Relaxed structures: I41/amd Sn(101) on Pm-3m LaSn3(111)

4 cells of Sn(101) on 2 of LaSn3(111), with [10-1] along [10-1]; the film is strained by +1.7% and +0.3% in the plane and −0.8% along its normal. The learned potential PET-MAD placed the film on the substrate, for up to three pairs of terminations. DFT then relaxed up to 6 Å on each side of the interface, with the rest of the substrate held and the rest of the film rigid, and the same atoms of each slab alone.

The interface (La10Sn70), relaxed in r2SCAN+rVV10:
80
Lattice="6.7616 0 0 0 11.7114 0 0 0 38.4" pbc="T T F"
Sn 1.843 1.067 6.764
Sn 4.906 1.071 6.772
Sn 3.379 3.719 6.772
Sn 1.525 6.927 6.772
Sn 5.223 6.923 6.764
Sn 6.76 9.574 6.772
La 6.759 3.905 6.948
La 3.378 9.761 6.948
Sn 3.375 0.086 9.49
Sn 1.748 2.891 9.498
Sn 5 2.891 9.492
Sn 6.756 5.942 9.49
Sn 1.619 8.747 9.492
Sn 5.129 8.747 9.498
La 6.753 0 9.581
La 3.373 5.855 9.581
Sn 0 1.952 12.249
La 3.381 1.952 12.249
Sn 1.69 4.88 12.249
Sn 5.071 4.88 12.249
La 0 7.808 12.249
Sn 3.381 7.808 12.249
Sn 1.69 10.736 12.249
Sn 5.071 10.736 12.249
Sn 5.088 0.935 14.973
Sn 1.718 0.958 15.001
La 6.76 3.866 14.964
Sn 3.378 4 14.958
Sn 1.666 6.822 15.006
Sn 5.059 6.785 14.965
La 3.409 9.707 14.969
Sn 0.028 9.854 14.962
Sn 3.386 0.172 17.69
Sn 4.904 2.887 17.732
La 3.394 5.95 17.747
La 0.003 0.101 17.754
Sn 1.837 2.959 17.756
Sn 0.013 5.949 17.752
Sn 5.287 8.732 17.767
Sn 1.594 8.831 17.758
Sn 5.166 4.594 20.321
Sn 4.859 10.475 20.345
Sn 1.506 7.351 20.449
Sn 1.593 1.612 20.462
Sn 1.932 10.361 20.585
Sn 5.439 1.67 20.829
Sn 5.332 7.539 20.785
Sn 2.22 4.496 20.869
Sn 6.694 4.558 22.942
Sn 6.697 10.38 22.929
Sn 3.295 1.608 22.988
Sn 3.279 7.519 23.024
Sn 0.264 1.62 23.565
Sn 3.681 4.564 23.589
Sn 0.281 7.467 23.624
Sn 3.697 10.424 23.615
Sn 4.869 1.631 25.699
Sn 1.488 4.559 25.699
Sn 4.869 7.487 25.699
Sn 1.488 10.415 25.699
Sn 1.901 1.63 26.399
Sn 5.282 4.558 26.399
Sn 1.901 7.486 26.399
Sn 5.282 10.414 26.399
Sn 6.451 1.634 28.581
Sn 3.071 4.562 28.581
Sn 6.451 7.49 28.581
Sn 3.071 10.418 28.581
Sn 3.444 1.635 29.118
Sn 0.063 4.563 29.118
Sn 3.444 7.491 29.118
Sn 0.063 10.418 29.118
Sn 1.238 1.637 31.249
Sn 4.619 4.565 31.249
Sn 1.238 7.493 31.249
Sn 4.619 10.421 31.249
Sn 5.081 1.637 31.692
Sn 1.7 4.565 31.692
Sn 5.081 7.493 31.692
Sn 1.7 10.421 31.692

The strained slab of I41/amd Sn(101) alone (Sn40), relaxed in r2SCAN+rVV10:
40
Lattice="6.7616 0 0 0 11.7114 0 0 0 25.6" pbc="T T F"
Sn 1.603 1.635 7.289
Sn 4.984 4.563 7.29
Sn 1.604 7.49 7.289
Sn 4.984 10.419 7.29
Sn 5.449 1.635 7.598
Sn 2.068 4.563 7.598
Sn 5.449 7.491 7.598
Sn 2.068 10.418 7.598
Sn 3.363 1.634 9.769
Sn 6.744 4.562 9.769
Sn 3.363 7.49 9.769
Sn 6.744 10.418 9.769
Sn 0.309 1.634 10.265
Sn 3.689 4.562 10.266
Sn 0.309 7.49 10.265
Sn 3.689 10.418 10.266
Sn 4.895 1.632 12.451
Sn 1.514 4.56 12.451
Sn 4.895 7.488 12.451
Sn 1.514 10.416 12.451
Sn 1.927 1.632 13.151
Sn 5.307 4.56 13.151
Sn 1.927 7.488 13.151
Sn 5.307 10.415 13.151
Sn 6.477 1.636 15.333
Sn 3.097 4.564 15.333
Sn 6.477 7.492 15.333
Sn 3.097 10.419 15.333
Sn 3.47 1.636 15.871
Sn 0.089 4.564 15.871
Sn 3.47 7.492 15.871
Sn 0.089 10.42 15.871
Sn 1.264 1.639 18.001
Sn 4.645 4.566 18.001
Sn 1.264 7.494 18.001
Sn 4.645 10.422 18.001
Sn 5.107 1.639 18.445
Sn 1.726 4.567 18.445
Sn 5.107 7.494 18.445
Sn 1.726 10.422 18.445
